Relaxed structures: I41/a BaMoO4(101) on R-3m GeSb2Te4(0001)

2 cells of BaMoO4(101) on 5 of GeSb2Te4(0001), with [11-1] along [10-10]; the film is strained by +3.9% and −2.0% in the plane and −0.8% along its normal. The learned potential PET-MAD placed the film on the substrate, for up to three pairs of terminations. DFT then relaxed up to 6 Å on each side of the interface, with the rest of the substrate held and the rest of the film rigid, and the same atoms of each slab alone.

The interface (16 Ba, 10 Ge, 16 Mo, 64 O, 20 Sb and 40 Te atoms), relaxed in r2SCAN+rVV10:
166
Lattice="0 7.3783 0 -10.6496 -3.6891 0 0 0 60.48" pbc="T T F"
Te -10.648 -1.229 7.141
Te -6.388 -1.229 7.141
Te -8.518 2.46 7.141
Te -4.258 2.46 7.141
Te -2.128 6.149 7.141
Sb -8.514 -2.457 8.841
Sb -10.644 1.232 8.841
Sb -6.384 1.232 8.841
Sb -2.124 1.232 8.841
Sb -4.254 4.921 8.841
Te -10.648 -3.687 10.851
Te -8.518 0.002 10.851
Te -4.259 0.002 10.851
Te -6.389 3.692 10.851
Te -2.129 3.692 10.851
Ge -6.39 -1.23 12.507
Ge -8.52 2.459 12.507
Ge -4.26 2.459 12.507
Ge 0 2.459 12.507
Ge -2.13 6.149 12.507
Te -8.52 -2.459 14.196
Te -6.39 1.23 14.196
Te -2.13 1.23 14.196
Te -4.26 4.919 14.196
Te 0 4.919 14.196
Sb -8.52 0 16.205
Sb -4.26 0 16.205
Sb 0 0 16.205
Sb -6.39 3.689 16.205
Sb -2.13 3.689 16.205
Te -6.39 -1.23 17.905
Te -8.52 2.459 17.905
Te -4.26 2.459 17.905
Te 0 2.459 17.905
Te -2.13 6.149 17.905
Te -8.52 -2.459 20.86
Te -6.39 1.23 20.86
Te -2.13 1.23 20.86
Te -4.26 4.919 20.86
Te 0 4.919 20.86
Sb -8.52 0 22.56
Sb -4.26 0 22.56
Sb 0 0 22.56
Sb -6.39 3.689 22.56
Sb -2.13 3.689 22.56
Te -6.39 -1.23 24.568
Te -8.52 2.459 24.568
Te -4.26 2.459 24.568
Te 0 2.459 24.568
Te -2.13 6.149 24.568
Ge -8.52 -2.459 26.257
Ge -6.39 1.23 26.257
Ge -2.13 1.23 26.257
Ge -4.26 4.919 26.257
Ge 0 4.919 26.257
Te -4.259 -0.001 27.949
Te -0.006 0.013 27.933
Te -6.406 3.696 27.935
Te -2.125 3.711 27.923
Te -8.525 0.018 27.952
Sb -6.451 -1.243 29.923
Sb -8.501 2.489 29.946
Sb -4.183 2.485 29.913
Sb -2.136 6.135 29.935
Sb -10.619 -1.251 30.031
Te -6.335 1.249 31.555
Te -4.281 4.952 31.618
Te -8.533 -2.421 31.727
Te -10.645 1.234 31.675
Te -2.143 1.226 31.66
O -7.014 4.186 34.454
O -1.742 6.123 34.478
Ba -2.535 3.597 34.647
Ba -7.92 1.705 34.719
O -6.391 -0.435 34.765
O -1.035 1.474 34.844
O -9.574 -0.269 35.271
O -4.192 1.615 35.291
Mo -6.282 -2.008 35.539
Mo -0.977 -0.119 35.582
O -9.927 3.053 35.812
O -4.574 4.897 35.786
O -6.5 2.312 36.799
O -1.192 4.153 36.802
Mo -10.193 -0.201 36.906
Mo -4.846 1.661 36.913
O -7.139 -1.944 37.099
O -1.827 -0.077 37.148
O -10.258 -1.784 37.705
O -4.933 0.067 37.686
O -9.075 0.839 37.82
O -3.763 2.689 37.879
Ba -8.609 3.469 38.187
Ba -3.291 5.316 38.18
Ba -7.063 -0.295 39.441
Ba -1.738 1.549 39.441
O -6.477 2.302 39.659
O -1.152 4.146 39.659
O -5.41 4.928 39.924
O -0.085 6.772 39.924
O -8.518 -2.393 40.377
O -3.194 -0.549 40.377
Mo -5.492 3.337 40.707
Mo -0.168 5.182 40.707
O -9.19 0.823 40.918
O -3.865 2.668 40.918
O -5.603 0.232 41.754
O -0.278 2.077 41.754
Mo -9.304 -2.291 41.966
Mo -3.979 -0.446 41.966
O -6.282 3.437 42.294
O -0.957 5.282 42.294
O -9.396 3.496 42.747
O -4.072 5.341 42.747
O -8.312 -1.259 43.009
O -2.987 0.586 43.009
Ba -7.736 1.34 43.234
Ba -2.411 3.184 43.234
Ba -6.191 4.968 44.509
Ba -0.866 6.813 44.509
O -5.604 0.187 44.727
O -0.28 2.031 44.727
O -9.862 0.968 44.992
O -4.537 2.813 44.992
O -7.646 2.87 45.445
O -2.321 4.714 45.445
Mo -9.945 -0.623 45.775
Mo -4.62 1.222 45.775
O -8.317 -1.292 45.986
O -2.993 0.553 45.986
O -10.055 3.651 46.822
O -4.73 5.495 46.822
Mo -8.432 2.972 47.034
Mo -3.107 4.817 47.034
O -5.41 1.322 47.362
O -0.085 3.167 47.362
O -8.524 1.381 47.815
O -3.199 3.226 47.815
O -7.439 4.005 48.076
O -2.115 5.849 48.076
Ba -6.864 -0.775 48.302
Ba -1.539 1.069 48.302
Ba -10.64 0.986 49.567
Ba -5.315 2.831 49.567
O -10.118 3.612 49.854
O -4.793 5.457 49.854
O -9.006 -1.14 50.063
O -3.681 0.705 50.063
O -6.827 0.868 50.628
O -1.502 2.712 50.628
Mo -9.052 -2.736 50.831
Mo -3.728 -0.892 50.831
O -7.381 4.034 50.95
O -2.056 5.879 50.95
O -9.374 1.389 51.981
O -4.05 3.234 51.981
Mo -7.663 0.898 52.202
Mo -2.338 2.742 52.202
O -9.706 -2.731 52.457
O -4.381 -0.886 52.457
O -7.552 -0.691 52.943
O -2.227 1.153 52.943
Ba -6.064 4.558 53.116
Ba -0.739 6.403 53.116
O -6.932 2.076 53.28
O -1.607 3.921 53.28

The strained slab of I41/a BaMoO4(101) alone (16 Ba, 16 Mo and 64 O atoms), relaxed in r2SCAN+rVV10:
96
Lattice="0 7.3783 0 -10.6496 -3.6891 0 0 0 32" pbc="T T F"
O -6.997 4.2 6.598
O -1.675 6.047 6.598
Ba -7.858 1.718 6.773
Ba -2.532 3.563 6.77
O -6.372 -0.412 6.929
O -1.048 1.435 6.928
O -9.542 -0.221 7.415
O -4.212 1.626 7.419
Mo -6.264 -1.999 7.678
Mo -0.94 -0.152 7.678
O -9.879 3.049 7.905
O -4.552 4.892 7.905
O -6.533 2.262 8.924
O -1.21 4.105 8.925
Mo -10.19 -0.198 9.042
Mo -4.864 1.647 9.044
O -7.106 -1.959 9.248
O -1.783 -0.112 9.248
O -10.239 -1.794 9.811
O -4.916 0.05 9.812
O -9.117 0.837 10.007
O -3.794 2.68 10.014
Ba -8.605 3.457 10.31
Ba -3.28 5.301 10.311
Ba -7.059 -0.31 11.57
Ba -1.734 1.535 11.57
O -6.473 2.287 11.789
O -1.148 4.132 11.789
O -5.406 4.913 12.054
O -0.081 6.758 12.054
O -8.515 -2.408 12.507
O -3.19 -0.564 12.507
Mo -5.489 3.323 12.836
Mo -0.164 5.167 12.836
O -9.186 0.808 13.048
O -3.861 2.653 13.048
O -5.599 0.218 13.883
O -0.274 2.062 13.883
Mo -9.3 -2.305 14.095
Mo -3.976 -0.461 14.095
O -6.278 3.422 14.423
O -0.954 5.267 14.423
O -9.393 3.482 14.876
O -4.068 5.326 14.876
O -8.308 -1.273 15.138
O -2.983 0.571 15.138
Ba -7.732 1.325 15.364
Ba -2.407 3.17 15.364
Ba -6.187 4.954 16.638
Ba -0.862 6.798 16.638
O -5.601 0.172 16.857
O -0.276 2.017 16.857
O -9.859 0.954 17.122
O -4.534 2.798 17.122
O -7.642 2.855 17.575
O -2.318 4.7 17.575
Mo -9.941 -0.637 17.904
Mo -4.616 1.208 17.904
O -8.314 -1.307 18.116
O -2.989 0.538 18.116
O -10.051 3.636 18.951
O -4.727 5.481 18.951
Mo -8.428 2.958 19.163
Mo -3.103 4.802 19.163
O -5.406 1.307 19.491
O -0.081 3.152 19.491
O -8.521 1.367 19.944
O -3.196 3.211 19.944
O -7.436 3.99 20.206
O -2.111 5.835 20.206
Ba -6.86 -0.79 20.431
Ba -1.535 1.055 20.431
Ba -10.636 0.972 21.697
Ba -5.311 2.816 21.697
O -10.114 3.597 21.983
O -4.789 5.442 21.983
O -9.003 -1.155 22.193
O -3.678 0.69 22.193
O -6.823 0.853 22.758
O -1.498 2.698 22.758
Mo -9.049 -2.751 22.96
Mo -3.724 -0.906 22.96
O -7.377 4.019 23.079
O -2.052 5.864 23.079
O -9.371 1.375 24.111
O -4.046 3.219 24.111
Mo -7.66 0.883 24.332
Mo -2.335 2.728 24.332
O -9.702 -2.745 24.586
O -4.377 -0.901 24.586
O -7.548 -0.706 25.073
O -2.224 1.139 25.073
Ba -6.06 4.543 25.245
Ba -0.736 6.388 25.245
O -6.928 2.061 25.41
O -1.604 3.906 25.41
